Relaxed point defects in TlTm3V4O16 (P-4m2)

Each is one defect in a periodic cell, named by the atoms that it adds and removes. Nearby atoms may have rearranged, and its site needn't be the most stable one. Unless it was free, the lattice is the bulk crystal's, which may come from another functional.

One O vacancy (O63Tl4Tm12V16, charge +2), loosely relaxed in r2SCAN:
95
Lattice="7.019 7.019 -6.2566 7.019 -7.019 -6.2566 -7.019 7.019 -6.2566" pbc="T T T"
O 6.927 5.648 -16.715
V 7.01 6.997 -15.714
Tm 3.563 3.522 -15.64
O 5.758 3.498 -15.151
O 8.379 3.509 -15.191
O 5.819 7.058 -14.503
V 7.08 3.503 -14.075
Tm 3.546 7.016 -14.098
O 3.59 2.157 -13.59
O 10.578 2.202 -13.631
O 3.549 4.8 -13.628
O 3.512 9.231 -13.622
O 7.108 4.838 -12.992
O 7.079 2.201 -12.928
Tl 7.136 -0.002 -12.509
V 3.565 3.492 -12.51
Tl 0.008 7.026 -12.459
Tl 6.982 7.024 -12.448
O 2.347 -0.031 -12.083
O 9.294 -0.013 -12.065
O 11.88 0.015 -12.108
O 2.18 7.01 -12.134
O 4.785 7.019 -12.064
O 2.246 3.478 -11.41
O 4.872 3.547 -11.398
O 9.272 3.5 -11.413
O 2.25 10.596 -11.4
V 10.611 -0.001 -10.952
V 3.461 7.019 -10.967
Tm 0.042 3.527 -10.94
Tm 7.072 3.522 -10.938
Tm 0.042 10.477 -10.937
O 6.901 -1.299 -10.535
O 0.022 1.298 -10.528
O 7.026 5.685 -10.464
V 2.766 -0.015 -10.419
O 6.958 1.375 -10.443
O -0.081 8.329 -10.377
O -0.099 5.65 -10.314
O 3.719 -1.301 -9.942
O 10.68 -1.31 -9.856
O 3.659 1.313 -9.939
O 10.644 1.308 -9.855
O 3.468 5.712 -9.871
O 3.463 8.331 -9.878
V 7.032 0.013 -9.411
Tm -3.454 3.495 -9.383
Tm 3.575 3.542 -9.394
V 6.985 7.035 -9.41
V -0.074 7.007 -9.287
O 5.763 -3.468 -8.9
O 8.379 -3.448 -8.921
O 1.665 -0.059 -8.853
O -1.257 3.42 -8.905
O 1.365 3.477 -8.941
O 5.763 3.527 -8.889
O 8.382 3.527 -8.914
O 8.463 -0.035 -8.52
O 1.352 7.021 -8.372
O 5.618 7.022 -8.408
O 5.786 0.011 -8.209
O -1.354 7.033 -8.058
Tm -3.575 7.014 -7.876
V 7.077 -3.47 -7.813
V 0.065 3.482 -7.828
V 7.08 3.516 -7.807
Tm 3.499 7.019 -7.84
Tm 3.69 0 -7.689
O 3.545 -2.195 -7.39
O 3.541 2.195 -7.388
O 3.565 4.819 -7.369
O -3.391 4.851 -7.343
O 7.082 -4.805 -6.72
O 7.076 -2.186 -6.65
O 0.127 2.179 -6.702
O 7.097 2.206 -6.679
O 0.043 4.805 -6.719
O 7.08 4.829 -6.681
V 3.558 -3.507 -6.267
V -3.456 3.524 -6.254
V 3.559 3.508 -6.264
O 2.199 -0.001 -5.902
O 4.808 -0.005 -5.721
O 4.865 -3.493 -5.155
O 2.255 3.537 -5.151
O 4.867 3.472 -5.156
O -2.147 3.444 -5.149
V 3.444 -0.001 -4.682
Tm 0.052 3.537 -4.691
O 0.007 1.383 -4.171
O 3.458 -1.306 -3.585
O 3.453 1.304 -3.586
Tm -3.445 3.481 -3.138
O 1.308 0 -2.066
Tl -0.011 0.01 -0.122

One Tm vacancy (O64Tl4Tm11V16, charge -3), relaxed in r2SCAN:
95
Lattice="7.019 7.019 -6.2566 7.019 -7.019 -6.2566 -7.019 7.019 -6.2566" pbc="T T T"
O 7.032 5.654 -16.668
O 8.342 3.506 -15.176
O 5.723 3.511 -15.141
O 5.659 7.024 -14.617
V 7.044 3.51 -14.06
Tm 3.513 6.995 -14.084
O 3.513 2.195 -13.691
O 3.507 4.824 -13.695
O 10.531 2.194 -13.618
O 3.513 9.214 -13.614
O 7.087 2.19 -12.962
O 7.093 4.83 -12.964
V 3.511 3.511 -12.546
Tl 0.013 7.029 -12.514
O 2.197 0.004 -12.1
O 4.829 -0.005 -12.102
O 9.212 0.068 -12.065
O 11.852 0.067 -12.066
O 2.195 7.017 -12.103
O 4.828 7.017 -12.103
O 2.096 3.509 -11.635
O 4.928 3.518 -11.639
O 9.216 3.508 -11.409
O 2.197 10.528 -11.415
V 3.514 -0.018 -10.951
V 10.533 0.023 -10.969
V 3.512 7.037 -10.953
Tm 0.058 3.509 -10.905
Tm 6.965 3.508 -10.905
Tm -0.023 10.528 -10.946
O 7.015 -1.366 -10.411
O -0.002 1.346 -10.44
O 7.022 1.346 -10.439
O -0.001 5.672 -10.439
O 7.025 5.671 -10.439
O 0.009 8.383 -10.411
O 3.509 -1.355 -9.87
O 10.533 -1.298 -9.888
O 3.519 1.23 -9.867
O 10.533 1.321 -9.852
O 3.513 5.789 -9.869
O 3.512 8.373 -9.872
Tm 3.511 -3.51 -9.379
V 0.006 0.001 -9.386
V 7.021 0 -9.386
V 0.004 7.017 -9.386
O 5.699 -3.51 -8.919
O 8.318 -3.512 -8.884
O -1.351 3.508 -8.9
O 1.233 3.506 -8.904
O 5.792 3.505 -8.905
O 8.376 3.51 -8.898
O 8.387 0.007 -8.362
O -1.362 7.014 -8.361
O 1.351 0 -8.333
O 5.676 -0.004 -8.331
O 1.35 7.022 -8.333
O 5.675 7.021 -8.334
Tm 3.513 0.056 -7.866
Tm 3.513 6.963 -7.867
V 6.998 -3.511 -7.803
V -0.014 3.508 -7.819
V 7.039 3.508 -7.819
Tm -3.506 7.044 -7.825
O 3.51 -2.194 -7.359
O -3.508 4.824 -7.357
O 3.506 2.093 -7.135
O 3.51 4.925 -7.135
O 6.954 -4.832 -6.707
O 6.954 -2.191 -6.706
O 0.004 2.192 -6.669
O 7.023 2.191 -6.669
O 0.006 4.825 -6.67
O 7.017 4.824 -6.669
V 3.511 -3.51 -6.257
Tl -0.009 0.011 -6.258
V -3.507 3.509 -6.258
Tl -7.004 7.006 -6.257
Tl -0.008 7.008 -6.258
V 3.511 3.509 -6.225
O 2.191 -0.07 -5.807
O 4.831 -0.065 -5.809
O 4.827 -3.51 -5.155
O -2.193 3.509 -5.158
O 2.197 3.51 -5.076
O 4.827 3.507 -5.08
V 3.511 -0.022 -4.711
Tm 0.027 3.508 -4.689
O -0.003 1.363 -4.154
O 3.514 -1.322 -3.596
O 3.51 1.297 -3.628
Tm 3.512 -3.51 -3.136
V 0.002 -0.003 -3.129
Tm 3.511 3.509 -3.129
O 1.367 -0.009 -2.102

One Tm vacancy (O64Tl4Tm11V16, charge -2, atomic moments summing to 0.8 μB), relaxed in r2SCAN:
95
Lattice="7.019 7.019 -6.2566 7.019 -7.019 -6.2566 -7.019 7.019 -6.2566" pbc="T T T"
O 7.023 5.65 -16.67
V 7.018 7.015 -15.642
O 8.34 3.507 -15.17
O 5.715 3.51 -15.141
O 5.654 7.018 -14.613
V 7.038 3.509 -14.06
Tm 3.512 7.012 -14.079
O 3.513 2.2 -13.672
O 3.508 4.819 -13.673
O 10.531 2.198 -13.617
O 3.512 9.216 -13.617
O 7.062 2.196 -12.952
O 7.066 4.823 -12.953
V 3.511 3.51 -12.547
Tl 0.015 7.031 -12.514
O 2.198 0.011 -12.096
O 4.826 0.005 -12.098
O 9.219 0.04 -12.076
O 11.844 0.039 -12.077
O 2.197 7.01 -12.098
O 4.826 7.01 -12.099
O 2.107 3.508 -11.601
O 4.916 3.514 -11.602
O 9.218 3.508 -11.409
O 2.201 10.528 -11.411
V 10.532 0.015 -10.968
V 3.513 -0.012 -10.948
Tm 0.021 3.509 -10.894
Tm 7.003 3.509 -10.894
V 3.512 7.031 -10.949
Tm -0.004 10.528 -10.948
O 7.022 -1.369 -10.413
O -0.01 1.342 -10.44
O 7.03 1.343 -10.439
O -0.009 5.675 -10.439
O 7.033 5.675 -10.438
O 0.003 8.387 -10.414
O 3.51 -1.353 -9.869
O 10.532 -1.307 -9.886
O 3.516 1.234 -9.854
O 10.532 1.317 -9.858
O 3.513 5.786 -9.855
O 3.512 8.372 -9.871
Tm 3.512 -3.51 -9.382
V 7.025 -0.004 -9.386
V -0.001 7.022 -9.386
Tm -3.507 10.528 -9.384
O 5.703 -3.51 -8.913
O 8.328 -3.512 -8.885
O -1.349 3.509 -8.903
O 1.236 3.506 -8.917
O 5.789 3.507 -8.916
O 8.374 3.51 -8.902
O 8.39 0.001 -8.358
O -1.366 7.019 -8.358
O 1.346 -0.009 -8.334
O 5.679 -0.013 -8.332
O 1.346 7.03 -8.333
O 5.679 7.03 -8.333
Tm 3.512 0.01 -7.88
Tm 3.512 7.008 -7.881
V 7.006 -3.511 -7.804
V -0.009 3.508 -7.824
V 7.034 3.508 -7.822
Tm -3.507 7.026 -7.822
O 3.51 -2.198 -7.359
O -3.508 4.821 -7.36
O 3.509 2.107 -7.179
O 3.513 4.911 -7.179
O 6.979 -4.825 -6.697
O 6.981 -2.197 -6.696
O 0.011 2.195 -6.673
O 7.016 2.194 -6.673
O 0.013 4.822 -6.674
O 7.012 4.822 -6.672
V 3.512 -3.51 -6.256
Tl -0.011 0.013 -6.257
V -3.507 3.509 -6.257
Tl -7.003 7.005 -6.257
Tl -0.01 7.005 -6.258
V 3.512 3.509 -6.223
O 2.198 -0.042 -5.819
O 4.824 -0.039 -5.82
O 4.826 -3.511 -5.154
O -2.195 3.51 -5.155
O 2.203 3.51 -5.096
O 4.823 3.506 -5.097
V 3.511 -0.015 -4.71
Tm 0.009 3.509 -4.692
O 0.003 1.367 -4.157
O 3.513 -1.318 -3.601
O 3.51 1.306 -3.628
Tm 3.512 -3.51 -3.132
V 0.007 0.003 -3.129
O 1.371 -0.001 -2.099

One V vacancy (O64Tl4Tm12V15, charge -5), loosely relaxed in r2SCAN:
95
Lattice="7.019 7.019 -6.2566 7.019 -7.019 -6.2566 -7.019 7.019 -6.2566" pbc="T T T"
Tl 7.017 7.017 -17.244
O 6.972 5.232 -16.366
O 5.654 3.272 -15.128
O 8.381 3.292 -15.133
O 5.249 7.067 -14.911
V 7.018 3.429 -14.11
Tm 3.427 7.022 -14.031
Tl 7.015 7.019 -13.971
O 3.475 2.186 -13.593
O 10.554 2.182 -13.595
O 3.494 4.802 -13.638
O 3.471 9.244 -13.633
O 7.009 4.779 -13.069
O 7.027 2.189 -12.898
V 3.515 3.512 -12.516
V 10.529 3.505 -12.514
O 4.829 0.006 -12.132
O 9.208 -0.005 -12.132
O 4.733 7.02 -12.08
O 2.235 -0.01 -11.954
O 11.802 0.007 -11.955
O 2.155 7.017 -12.028
O 4.837 3.532 -11.435
O 9.204 3.541 -11.436
O 2.224 3.552 -11.398
O 2.219 10.51 -11.392
Tm 0.001 3.598 -11.005
Tm 7.02 3.595 -10.957
Tm -0.002 10.441 -11.004
V 3.588 -0.001 -10.921
V 10.449 0.002 -10.921
V 3.509 7.02 -10.94
O 7.019 -1.374 -10.424
O 7.019 1.38 -10.423
O 7.018 5.624 -10.367
O -0.001 5.701 -10.441
O 0.002 8.336 -10.445
O 0.049 1.786 -10.115
O 3.736 -1.363 -9.898
O 10.318 -1.36 -9.895
O 3.716 1.361 -9.894
O 10.299 1.365 -9.9
O 3.521 8.354 -9.851
O 3.524 5.688 -9.849
V 7.018 0.003 -9.41
Tm 3.513 3.515 -9.388
V 0.001 7.02 -9.364
O 5.687 -3.52 -8.928
O 8.354 -3.515 -8.925
O 5.684 3.521 -8.925
O 8.351 3.526 -8.925
O -1.362 3.726 -8.877
O 1.365 3.745 -8.872
O 1.766 -0.048 -8.645
O -1.376 7.021 -8.351
O 1.379 7.021 -8.352
O 5.622 7.022 -8.408
O 5.698 0.004 -8.335
O 8.337 0.001 -8.332
V 0.001 3.591 -7.854
V 7.02 -3.502 -7.838
Tm 3.59 -0.001 -7.773
V 7.018 3.509 -7.836
Tm -3.594 7.022 -7.816
Tm 3.595 7.019 -7.817
O 3.547 -2.223 -7.375
O 3.527 2.22 -7.381
O -3.535 4.839 -7.338
O 3.541 4.836 -7.337
O 0.009 2.242 -6.813
O 7.022 -4.726 -6.699
O 7.017 -2.149 -6.748
O 7.02 2.153 -6.75
O 7.017 4.73 -6.694
O -0.005 4.832 -6.642
Tl 7.019 0.002 -6.26
V -3.511 3.516 -6.258
V 3.504 3.51 -6.26
Tl 0 7.02 -6.259
O 2.287 0.001 -5.818
O 4.866 0.001 -5.772
O -2.185 3.481 -5.181
O 2.182 3.487 -5.178
O 4.8 -3.491 -5.135
O 4.796 3.47 -5.141
V 3.514 0.001 -4.681
Tm -0.002 3.429 -4.701
O 0.003 1.401 -4.11
O 3.501 -1.333 -3.592
O 3.498 1.333 -3.591
Tm 3.504 -3.504 -3.129
V 0.001 0.002 -3.131
Tm -3.505 3.505 -3.129
Tm 3.506 3.505 -3.132
O 1.399 0 -2.151

One V vacancy (O64Tl4Tm12V15, charge -4, atomic moments summing to 0.8 μB), loosely relaxed in r2SCAN:
95
Lattice="7.019 7.019 -6.2566 7.019 -7.019 -6.2566 -7.019 7.019 -6.2566" pbc="T T T"
Tl 7.017 7.018 -17.32
O 6.998 5.273 -16.281
O 5.662 3.291 -15.138
O 8.374 3.303 -15.143
O 5.308 7.037 -14.982
V 7.019 3.44 -14.108
Tm 3.435 7.02 -14.059
Tl 7.017 7.02 -13.852
O 3.483 2.184 -13.599
O 10.545 2.184 -13.601
O 3.505 4.802 -13.635
O 3.495 9.239 -13.634
O 7.013 4.802 -13.069
O 7.026 2.199 -12.905
V 3.514 3.507 -12.516
V 10.524 3.505 -12.516
O 4.815 0.006 -12.125
O 9.222 -0.004 -12.125
O 4.755 7.02 -12.122
O 2.174 7.016 -12.049
O 2.205 -0.006 -11.948
O 11.832 0.004 -11.949
O 2.218 3.531 -11.397
O 4.835 3.521 -11.431
O 9.203 3.53 -11.431
O 2.218 10.521 -11.395
Tm -0.001 3.596 -10.983
V 3.531 7.019 -10.968
Tm 0 10.442 -10.981
V 3.572 0 -10.923
V 10.464 0.001 -10.924
Tm 7.019 3.595 -10.94
O 0.002 8.338 -10.45
O 7.018 -1.371 -10.424
O 7.02 1.376 -10.423
O 7.017 5.626 -10.374
O -0.001 5.7 -10.447
O 0.021 1.747 -10.03
O 3.711 -1.354 -9.887
O 10.337 -1.353 -9.884
O 3.697 1.354 -9.883
O 10.326 1.356 -9.888
O 3.533 5.691 -9.873
O 3.53 8.349 -9.874
V 7.018 0.003 -9.406
Tm 3.522 3.523 -9.388
V 0.001 7.02 -9.368
O 5.69 -3.53 -8.907
O 8.35 -3.525 -8.905
O 5.688 3.53 -8.905
O 8.348 3.534 -8.905
O -1.355 3.716 -8.887
O 1.357 3.728 -8.883
O 1.708 -0.022 -8.721
O -1.373 7.021 -8.351
O 1.375 7.02 -8.352
O 5.623 7.024 -8.408
O 5.694 0.004 -8.332
O 8.341 0.001 -8.329
V 0.001 3.58 -7.853
V 7.019 -3.523 -7.812
Tm 3.582 0.001 -7.801
V 7.018 3.528 -7.81
Tm -3.595 7.021 -7.835
Tm 3.595 7.02 -7.835
O 3.523 -2.217 -7.377
O 3.514 2.219 -7.379
O -3.527 4.838 -7.344
O 3.534 4.837 -7.342
O 0.006 2.218 -6.814
O 7.021 -4.743 -6.657
O 7.017 -2.163 -6.732
O 7.021 2.167 -6.732
O 7.018 4.746 -6.653
O -0.004 4.821 -6.649
Tl 7.019 0.002 -6.262
V -3.506 3.516 -6.259
V 3.505 3.515 -6.259
Tl -0.001 7.02 -6.258
O 2.266 0.001 -5.862
O 4.847 0.001 -5.793
O -2.184 3.491 -5.176
O 2.184 3.498 -5.174
O 4.801 -3.5 -5.14
O 4.801 3.491 -5.141
V 3.491 0.001 -4.71
Tm 0 3.429 -4.684
O 0.004 1.398 -4.117
O 3.491 -1.328 -3.615
O 3.489 1.33 -3.615
Tm 3.497 -3.495 -3.131
V 0.001 0.003 -3.134
Tm -3.497 3.497 -3.131
Tm 3.497 3.497 -3.131
O 1.396 -0.001 -2.151

One Tl vacancy (O64Tl3Tm12V16, charge -3), loosely relaxed in r2SCAN:
95
Lattice="7.019 7.019 -6.2566 7.019 -7.019 -6.2566 -7.019 7.019 -6.2566" pbc="T T T"
O 7.018 5.606 -16.576
V 7.018 7.017 -15.663
O 5.69 3.476 -15.153
O 8.347 3.476 -15.158
O 5.665 7.017 -14.559
V 7.02 3.497 -14.084
Tm 3.533 7.018 -14.112
O 3.514 2.205 -13.625
O 10.524 2.205 -13.625
O 3.504 4.824 -13.609
O 3.507 9.211 -13.611
O 7.021 4.799 -12.964
O 7.022 2.205 -12.944
V 3.508 3.506 -12.514
Tl -0.001 7.018 -12.503
Tl 7.018 7.017 -12.515
O 4.861 0 -12.102
O 9.178 -0.002 -12.102
O 2.207 7.017 -12.084
O 4.801 7.017 -12.064
O 2.298 -0.002 -12.032
O 11.741 -0.004 -12.035
O 2.207 3.513 -11.402
O 4.825 3.503 -11.419
O 9.214 3.504 -11.418
O 2.209 10.52 -11.402
V 3.552 -0.001 -10.954
V 10.488 -0.002 -10.955
Tm 0 3.456 -10.979
Tm 0.002 10.58 -10.979
Tm 7.02 3.533 -10.916
V 3.498 7.018 -10.943
O 7.021 5.665 -10.469
O 7.02 -1.359 -10.427
O 7.017 1.358 -10.424
O 0 5.65 -10.418
O -0.001 8.386 -10.416
O -0.001 1.411 -10.318
O 3.477 5.69 -9.871
O 3.476 8.346 -9.872
O 3.523 -1.331 -9.842
O 10.518 -1.33 -9.841
O 3.52 1.328 -9.84
O 10.52 1.328 -9.843
Tm 3.523 -3.498 -9.385
Tm 10.516 -3.497 -9.385
V 7.018 -0.001 -9.386
Tm 3.524 3.495 -9.385
Tm 10.517 3.495 -9.386
V -0.001 7.017 -9.385
O 5.69 -3.498 -8.929
O 8.348 -3.502 -8.931
O -1.326 3.539 -8.9
O 1.33 3.539 -8.899
O 5.692 3.501 -8.929
O 8.349 3.495 -8.929
O 5.606 7.019 -8.455
O -1.369 7.017 -8.353
O 1.367 7.018 -8.354
O 1.354 -0.002 -8.304
O 5.661 -0.002 -8.344
O 8.377 0.001 -8.347
Tm 3.485 -0.001 -7.855
V 7.02 -3.469 -7.817
V 0.002 3.518 -7.828
V 7.021 3.466 -7.816
Tm -3.563 7.017 -7.791
Tm 3.561 7.018 -7.792
O 3.511 -2.195 -7.353
O 3.516 2.193 -7.352
O -3.503 4.81 -7.367
O 3.504 4.811 -7.368
O 7.018 -4.722 -6.737
O 7.023 -2.16 -6.67
O 0.002 2.216 -6.707
O 7.018 2.157 -6.668
O 7.025 4.719 -6.737
O 0.002 4.809 -6.688
V 3.511 -3.512 -6.257
V -3.509 3.509 -6.257
V 3.513 3.51 -6.257
Tl 0 7.017 -6.267
O 2.217 0 -5.807
O 4.811 -0.004 -5.826
O -2.192 3.51 -5.162
O 2.196 3.512 -5.162
O 4.813 -3.503 -5.147
O 4.814 3.503 -5.146
V 3.519 -0.001 -4.686
Tm 0.002 3.484 -4.66
O 0.002 1.354 -4.211
O 3.538 -1.328 -3.612
O 3.541 1.328 -3.616
V 0 0 -3.109
O 1.41 0 -2.194

One Tl vacancy (O64Tl3Tm12V16, charge -2, atomic moments summing to 0.8 μB), loosely relaxed in r2SCAN:
95
Lattice="7.019 7.019 -6.2566 7.019 -7.019 -6.2566 -7.019 7.019 -6.2566" pbc="T T T"
O 7.018 5.615 -16.616
V 7.019 7.017 -15.669
O 5.699 3.5 -15.164
O 8.339 3.5 -15.166
O 5.67 7.018 -14.589
V 7.02 3.508 -14.082
Tm 3.518 7.018 -14.116
O 3.524 2.208 -13.624
O 10.515 2.208 -13.624
O 3.511 4.828 -13.612
O 3.514 9.208 -13.613
O 7.021 2.211 -12.951
O 7.02 4.812 -12.958
V 3.514 3.512 -12.514
Tl 0 7.018 -12.51
Tl 7.019 7.017 -12.513
O 4.861 -0.001 -12.101
O 9.176 -0.001 -12.1
O 2.213 7.018 -12.077
O 4.814 7.017 -12.07
O 2.294 -0.002 -12.044
O 11.743 -0.004 -12.046
O 2.211 3.522 -11.403
O 4.83 3.51 -11.416
O 9.21 3.51 -11.415
O 2.211 10.512 -11.404
V 3.547 -0.001 -10.958
V 10.492 -0.002 -10.959
Tm 0.001 3.498 -10.991
Tm 0.001 10.537 -10.991
Tm 7.02 3.518 -10.912
V 3.51 7.018 -10.946
O 7.019 -1.357 -10.429
O 0 1.401 -10.36
O 7.017 1.356 -10.427
O 0.001 5.655 -10.42
O 7.02 5.67 -10.44
O 0 8.381 -10.419
O 3.502 5.697 -9.863
O 3.502 8.338 -9.863
O 3.516 -1.329 -9.845
O 10.524 -1.328 -9.845
O 3.514 1.326 -9.845
O 10.525 1.326 -9.847
Tm 3.524 -3.497 -9.385
Tm 10.515 -3.496 -9.385
V 7.018 -0.001 -9.386
Tm 3.525 3.494 -9.386
Tm 10.516 3.494 -9.386
V 0 7.018 -9.385
O 5.692 -3.505 -8.925
O 8.347 -3.507 -8.926
O -1.319 3.514 -8.909
O 1.322 3.514 -8.908
O 5.693 3.506 -8.925
O 8.347 3.502 -8.925
O -1.364 7.017 -8.352
O 1.363 7.018 -8.351
O 5.615 7.018 -8.413
O 1.349 -0.002 -8.333
O 5.662 -0.002 -8.342
O 8.375 0 -8.344
Tm 3.5 -0.001 -7.859
V 7.02 -3.474 -7.813
V 0.002 3.506 -7.825
V 7.02 3.472 -7.812
Tm -3.521 7.018 -7.78
Tm 3.52 7.018 -7.78
O 3.505 -2.191 -7.355
O 3.509 2.189 -7.355
O -3.494 4.808 -7.367
O 3.495 4.808 -7.367
O 7.02 -4.725 -6.726
O 7.022 -2.159 -6.671
O 0.002 2.202 -6.7
O 7.019 2.157 -6.67
O 7.023 4.724 -6.725
O 0.001 4.804 -6.695
V 3.506 -3.507 -6.257
V -3.504 3.504 -6.257
V 3.507 3.504 -6.257
Tl 0 7.017 -6.261
O 2.204 0 -5.814
O 4.806 -0.003 -5.819
O -2.189 3.504 -5.159
O 2.191 3.505 -5.159
O 4.81 -3.495 -5.148
O 4.811 3.494 -5.148
V 3.508 -0.001 -4.689
Tm 0.001 3.5 -4.655
O 0 1.348 -4.181
O 3.515 -1.321 -3.605
O 3.516 1.319 -3.606
V 0 -0.001 -3.102
O 1.402 0 -2.154

One interstitial O atom (O65Tl4Tm12V16, charge -2), loosely relaxed in r2SCAN:
97
Lattice="7.019 7.019 -6.2566 7.019 -7.019 -6.2566 -7.019 7.019 -6.2566" pbc="T T T"
O 6.904 5.711 -16.681
O 8.347 3.497 -15.215
O 5.712 3.49 -15.134
O 5.728 6.889 -14.501
V 7.057 3.484 -14.08
Tm 3.57 6.999 -14.115
O 3.452 2.192 -13.617
O 10.562 2.231 -13.631
O 3.544 4.809 -13.649
O 3.587 9.179 -13.606
O 7.089 2.185 -12.95
O 7.106 4.765 -12.952
Tl 0.102 -0.015 -12.467
V 3.547 3.509 -12.524
Tl 0.019 6.996 -12.482
Tl 6.832 0.02 -12.421
O 9.156 0.01 -12.109
O 11.772 0 -12.094
O 2.226 7.012 -12.062
O 4.824 7.013 -12.061
O 4.6 0.129 -12.043
O 4.881 3.489 -11.451
O 2.207 10.528 -11.472
O 9.268 3.518 -11.409
O 2.264 3.597 -11.394
V 10.466 0.001 -10.984
V 3.156 0.076 -10.958
Tm 0.079 3.36 -10.895
Tm 7.069 3.517 -10.943
V 3.538 7.035 -10.942
Tm 0.014 10.563 -10.936
O 1.403 0.912 -10.77
O 6.999 5.668 -10.48
O 6.994 -1.35 -10.402
O 7.022 1.368 -10.392
O 0.029 5.619 -10.429
O -0.026 8.367 -10.429
O -0.83 1.48 -10.199
O 3.311 -1.25 -9.872
O 10.49 -1.325 -9.892
O 10.436 1.3 -9.861
O 3.584 8.372 -9.869
O 3.613 1.337 -9.789
O 3.606 5.721 -9.846
V -0.022 0.156 -9.482
Tm 3.516 -3.448 -9.416
Tm -3.443 3.488 -9.416
Tm 3.543 3.487 -9.387
V 0.058 6.991 -9.393
Tm -3.5 10.526 -9.382
V 7.01 0.003 -9.346
O 5.703 -3.471 -8.889
O 8.336 -3.532 -8.923
O 1.343 3.457 -8.904
O 5.741 3.5 -8.932
O 8.384 3.525 -8.905
O -1.285 3.696 -8.863
O 1.467 7.027 -8.475
O 5.655 -0.024 -8.323
O 8.372 -0.02 -8.308
O 1.281 0.177 -8.25
O -1.246 6.981 -8.244
O 5.786 7.014 -8.249
Tm 3.452 0.052 -7.885
V 7.031 -3.507 -7.807
V 7.048 3.478 -7.827
V 0.029 3.586 -7.8
Tm -3.45 6.969 -7.846
Tm 3.577 7.041 -7.837
O -3.386 4.737 -7.469
O 3.496 -2.166 -7.393
O 3.514 4.837 -7.362
O 3.567 2.225 -7.326
O 7.021 -4.806 -6.684
O 7.081 -2.211 -6.694
O 7.039 2.176 -6.699
O -0.071 2.291 -6.685
O 6.979 4.766 -6.713
O 0.116 4.871 -6.651
Tl 0.01 0.011 -6.351
V 3.549 -3.471 -6.275
V -3.467 3.507 -6.288
V 3.532 3.539 -6.241
O -4.767 6.504 -6.17
O 4.832 -0.012 -5.863
O 2.218 0.052 -5.775
O 4.868 -3.44 -5.187
O 2.214 3.488 -5.141
O 4.838 3.542 -5.13
O -2.193 3.585 -5.134
V 3.559 0.014 -4.709
Tm 0.01 3.521 -4.677
O -0.096 1.375 -4.225
O 3.583 -1.321 -3.642
O 3.654 1.327 -3.616
V 0.024 0.018 -3.184
O 1.47 0.081 -2.334

One interstitial O atom (O65Tl4Tm12V16, charge -1, atomic moments summing to 0.9 μB), loosely relaxed in r2SCAN:
97
Lattice="7.019 7.019 -6.2566 7.019 -7.019 -6.2566 -7.019 7.019 -6.2566" pbc="T T T"
O 6.945 5.734 -16.728
Tm 3.51 3.516 -15.636
O 8.34 3.537 -15.197
O 5.707 3.528 -15.143
O 5.69 6.853 -14.535
V 7.043 3.516 -14.076
Tm 3.536 7.006 -14.104
O 3.451 2.188 -13.605
O 10.54 2.225 -13.631
O 3.509 4.811 -13.639
O 3.571 9.194 -13.613
O 7.059 2.206 -12.957
O 7.079 4.802 -12.943
Tl 6.903 0.018 -12.459
V 3.513 3.512 -12.516
Tl 0.012 7.004 -12.497
O 9.178 0.025 -12.094
O 11.797 0.004 -12.086
O 4.672 0.075 -12.086
O 2.216 7.022 -12.073
O 4.823 7.018 -12.078
O 4.845 3.505 -11.44
O 9.238 3.511 -11.405
O 2.227 3.581 -11.385
O 2.21 10.518 -11.445
V 10.491 0.008 -10.973
V 3.531 7.034 -10.954
V 3.331 0.05 -10.927
O 1.648 0.822 -10.949
Tm 0.02 3.497 -10.919
Tm 7.039 3.511 -10.939
Tm 0.01 10.574 -10.943
O 0.016 5.685 -10.46
O 6.986 -1.359 -10.411
O 6.996 1.356 -10.408
O 7.004 5.659 -10.449
O -0.011 8.412 -10.409
O -0.555 1.497 -10.205
O 10.498 -1.317 -9.886
O 10.51 1.31 -9.857
O 3.577 5.72 -9.86
O 3.566 8.359 -9.871
O 3.432 -1.267 -9.836
O 3.716 1.323 -9.779
Tm 3.512 -3.473 -9.404
V 7.014 -0.006 -9.36
V -0.04 0.091 -9.41
Tm -3.478 3.504 -9.403
Tm 3.53 3.501 -9.383
V 0.045 7.037 -9.391
O 5.699 -3.516 -8.889
O 8.327 -3.542 -8.913
O 1.326 3.483 -8.917
O 5.72 3.497 -8.927
O 8.358 3.498 -8.911
O -1.304 3.692 -8.881
O 1.435 7.038 -8.431
O 5.69 -0.035 -8.281
O 8.391 -0.009 -8.35
O 1.316 0.154 -8.312
O -1.274 7.011 -8.276
O 5.743 7.027 -8.274
Tm 3.499 0.038 -7.852
Tm -3.459 6.991 -7.863
V 7.021 -3.538 -7.804
V 7.03 3.47 -7.829
V 0.014 3.568 -7.813
Tm 3.555 7.04 -7.836
O 3.493 -2.172 -7.372
O -3.441 4.767 -7.443
O 3.504 4.838 -7.366
O 3.532 2.224 -7.328
O 7.022 -4.827 -6.658
O 7.049 -2.223 -6.704
O 7.027 2.178 -6.687
O -0.066 2.256 -6.707
O 6.98 4.771 -6.726
O 0.095 4.853 -6.668
V 3.521 -3.482 -6.267
Tl 0.009 0.016 -6.302
V -3.481 3.511 -6.28
V 3.518 3.541 -6.242
Tl -6.961 6.989 -6.247
O -4.763 6.45 -6.099
O 2.209 0.036 -5.808
O 4.82 0.005 -5.836
O 4.834 -3.459 -5.167
O 2.205 3.503 -5.136
O 4.829 3.543 -5.136
O -2.193 3.571 -5.144
V 3.529 0.021 -4.707
Tm 0.004 3.513 -4.68
O -0.067 1.362 -4.227
O 3.552 -1.308 -3.633
O 3.598 1.332 -3.612
V 0.012 0.014 -3.167
O 1.43 0.073 -2.254
